Relaxed structures: Fm-3m RbI(100) on P63mc BeO(10-10)

3 cells of RbI(100) on 7 of BeO(10-10), with [011] along [1-21-3]; the film is strained by +3.6% and −1.2% in the plane and +0.1% along its normal. The learned potential PET-MAD placed the film on the substrate, for up to three pairs of terminations. DFT then relaxed up to 6 Å on each side of the interface, with the rest of the substrate held and the rest of the film rigid, and the same atoms of each slab alone.

The interface (98 Be, 15 I, 98 O and 15 Rb atoms), relaxed in r2SCAN+rVV10:
226
Lattice="2.6887 4.3662 0 -13.4435 8.7324 0 0 0 46.08" pbc="T T F"
O -2.69 2.743 6.928
O -0.001 2.743 6.928
O -10.756 7.109 6.928
O -8.067 7.109 6.928
O -5.379 7.109 6.928
O -2.69 7.109 6.928
O -10.756 11.476 6.928
Be -5.379 4.226 7.151
Be -2.69 4.226 7.151
Be -0.002 4.226 7.151
Be -10.756 8.592 7.151
Be -8.068 8.592 7.151
Be -5.379 8.592 7.151
Be -10.756 12.959 7.151
Be -1.345 2.197 7.562
Be 1.344 2.197 7.562
O -6.724 4.905 7.628
O -4.035 4.905 7.628
O -1.346 4.905 7.628
O 1.342 4.905 7.628
Be -9.411 6.563 7.562
Be -6.723 6.563 7.562
Be -4.034 6.563 7.562
Be -1.345 6.563 7.562
O -12.101 9.271 7.628
O -9.412 9.271 7.628
O -6.724 9.271 7.628
Be -9.411 10.929 7.562
O -4.034 2.722 9.22
O -1.345 2.722 9.22
O 1.343 2.722 9.22
O -9.412 7.088 9.22
O -6.723 7.088 9.22
O -4.034 7.088 9.22
O -9.412 11.454 9.22
Be -4.033 4.351 9.251
Be -1.344 4.351 9.251
Be 1.344 4.351 9.251
Be -12.099 8.717 9.251
Be -9.41 8.717 9.251
Be -6.722 8.717 9.251
Be -4.033 8.717 9.251
O 0 0.537 9.979
Be -2.689 2.193 9.972
Be -0.001 2.193 9.972
O -5.377 4.903 9.979
O -2.689 4.903 9.979
O 0 4.903 9.979
Be -8.066 6.559 9.972
Be -5.378 6.559 9.972
Be -2.689 6.559 9.972
O -10.755 9.27 9.979
O -8.066 9.27 9.979
O -5.377 9.27 9.979
Be -10.755 10.925 9.972
Be -8.066 10.925 9.972
Be 0 0 11.533
O -2.689 2.716 11.533
O 0 2.716 11.533
Be -5.377 4.366 11.533
Be -2.689 4.366 11.533
Be 0 4.366 11.533
O -10.755 7.082 11.533
O -8.066 7.082 11.533
O -5.377 7.082 11.533
O -2.689 7.082 11.533
Be -10.755 8.732 11.533
Be -8.066 8.732 11.533
Be -5.377 8.732 11.533
O -10.755 11.448 11.533
Be -1.344 2.183 12.309
Be 1.344 2.183 12.309
O -6.722 4.899 12.309
O -4.033 4.899 12.309
O -1.344 4.899 12.309
O 1.344 4.899 12.309
Be -9.41 6.549 12.309
Be -6.722 6.549 12.309
Be -4.033 6.549 12.309
Be -1.344 6.549 12.309
O -12.099 9.265 12.309
O -9.41 9.265 12.309
O -6.722 9.265 12.309
Be -9.41 10.915 12.309
O -4.033 2.716 13.862
O -1.344 2.716 13.862
O 1.344 2.716 13.862
Be -6.722 4.366 13.862
Be -4.033 4.366 13.862
Be -1.344 4.366 13.862
Be 1.344 4.366 13.862
O -9.41 7.082 13.862
O -6.722 7.082 13.862
O -4.033 7.082 13.862
Be -12.099 8.732 13.862
Be -9.41 8.732 13.862
Be -6.722 8.732 13.862
O -9.41 11.448 13.862
O 0 0.533 14.638
Be -2.689 2.183 14.638
Be 0 2.183 14.638
O -5.377 4.899 14.638
O -2.689 4.899 14.638
O 0 4.899 14.638
Be -8.066 6.549 14.638
Be -5.377 6.549 14.638
Be -2.689 6.549 14.638
O -10.755 9.265 14.638
O -8.066 9.265 14.638
O -5.377 9.265 14.638
Be -10.755 10.915 14.638
Be -8.066 10.915 14.638
Be 0 0 16.19
O -2.689 2.716 16.19
O 0 2.716 16.19
Be -5.377 4.366 16.19
Be -2.689 4.366 16.19
Be 0 4.366 16.19
O -10.755 7.082 16.19
O -8.066 7.082 16.19
O -5.377 7.082 16.19
O -2.689 7.082 16.19
Be -10.755 8.732 16.19
Be -8.066 8.732 16.19
Be -5.377 8.732 16.19
O -10.755 11.448 16.19
Be -1.344 2.183 16.966
Be 1.344 2.183 16.966
O -6.722 4.899 16.966
O -4.033 4.899 16.966
O -1.344 4.899 16.966
O 1.344 4.899 16.966
Be -9.41 6.549 16.966
Be -6.722 6.549 16.966
Be -4.033 6.549 16.966
Be -1.344 6.549 16.966
O -12.099 9.265 16.966
O -9.41 9.265 16.966
O -6.722 9.265 16.966
Be -9.41 10.915 16.966
O -4.037 2.717 18.522
O -1.348 2.717 18.53
O 1.348 2.716 18.525
Be -6.72 4.376 18.533
Be -4.034 4.375 18.528
Be -1.347 4.376 18.534
Be 1.347 4.376 18.528
O -9.416 7.081 18.532
O -6.721 7.087 18.526
O -4.029 7.085 18.53
Be -12.098 8.745 18.533
Be -9.416 8.742 18.531
Be -6.722 8.747 18.533
O -9.41 11.453 18.521
Be 0.003 2.167 19.246
Be -8.065 6.533 19.249
O 0 0.54 19.285
Be -2.705 2.165 19.262
O -5.375 4.904 19.289
O -2.698 4.901 19.282
O 0.006 4.899 19.277
Be -5.374 6.537 19.254
Be -2.678 6.531 19.271
O -10.753 9.267 19.291
O -8.074 9.271 19.282
O -5.373 9.272 19.283
Be -10.742 10.903 19.266
Be -8.085 10.904 19.269
O -2.71 2.704 20.879
O 0.004 2.716 20.885
Be -5.372 4.377 20.944
Be -2.695 4.364 20.939
Be -0.001 4.377 20.928
O -10.772 7.083 20.906
O -8.07 7.086 20.885
O -5.371 7.091 20.882
O -2.677 7.083 20.902
Be -8.078 8.752 20.923
O -10.745 11.455 20.865
Be 0.005 0.013 20.951
Be -10.758 8.746 20.953
Be -5.371 8.749 20.959
Be -1.361 2.044 21.316
Be -9.421 6.4 21.322
Be -12.08 10.789 21.343
Be -6.718 6.424 21.366
Be -4.023 6.421 21.355
O -1.349 4.883 21.53
Be -1.344 6.392 21.487
O -6.732 9.294 21.545
Be -9.429 10.796 21.507
O -6.709 4.941 21.584
O -4.036 4.938 21.607
O 1.346 4.935 21.591
O -12.1 9.314 21.582
O -9.411 9.273 21.608
I -10.073 11.523 24.356
Rb -0.24 2.023 24.481
Rb -4.853 5.15 24.524
I -1.146 6.177 24.522
Rb -9.168 8.037 24.454
I -5.673 8.641 24.759
I -0.263 2.146 28.095
Rb -1.199 5.831 28.136
I -9.271 7.999 28.143
Rb -10.12 11.594 28.121
I -4.75 5.072 28.204
Rb -5.655 8.708 28.242
Rb -0.283 2.157 31.805
Rb -4.764 5.067 31.805
I -1.179 5.795 31.805
Rb -9.245 7.978 31.805
I -5.66 8.706 31.805
I -10.141 11.617 31.805
I -0.288 2.158 35.463
I -4.769 5.068 35.463
Rb -1.168 5.804 35.469
I -9.25 7.979 35.463
Rb -5.65 8.715 35.469
Rb -10.131 11.626 35.469
Rb -0.282 2.159 39.105
Rb -4.763 5.07 39.105
I -1.18 5.797 39.133
Rb -9.244 7.981 39.105
I -5.661 8.708 39.133
I -10.142 11.618 39.133

The strained slab of Fm-3m RbI(100) alone (15 I and 15 Rb atoms), relaxed in r2SCAN+rVV10:
30
Lattice="2.6887 4.3662 0 -13.4435 8.7324 0 0 0 28" pbc="T T F"
Rb -0.292 2.16 6.721
Rb -4.769 5.08 6.72
I -1.188 5.805 6.669
Rb -9.248 7.995 6.724
I -5.667 8.723 6.676
I -10.148 11.631 6.665
Rb -1.174 5.773 10.34
Rb -5.659 8.697 10.342
Rb -10.138 11.607 10.347
I -0.28 2.15 10.354
I -4.764 5.058 10.359
I -9.242 7.978 10.357
Rb -0.291 2.134 14.007
Rb -4.772 5.044 14.007
I -1.187 5.772 14.007
Rb -9.253 7.955 14.007
I -5.668 8.683 14.007
I -10.15 11.594 14.007
I -0.296 2.135 17.664
I -4.777 5.045 17.664
Rb -1.177 5.781 17.671
I -9.258 7.956 17.664
Rb -5.658 8.692 17.671
Rb -10.139 11.603 17.671
Rb -0.291 2.136 21.306
Rb -4.772 5.047 21.306
I -1.188 5.774 21.335
Rb -9.253 7.958 21.306
I -5.67 8.685 21.335
I -10.151 11.595 21.335
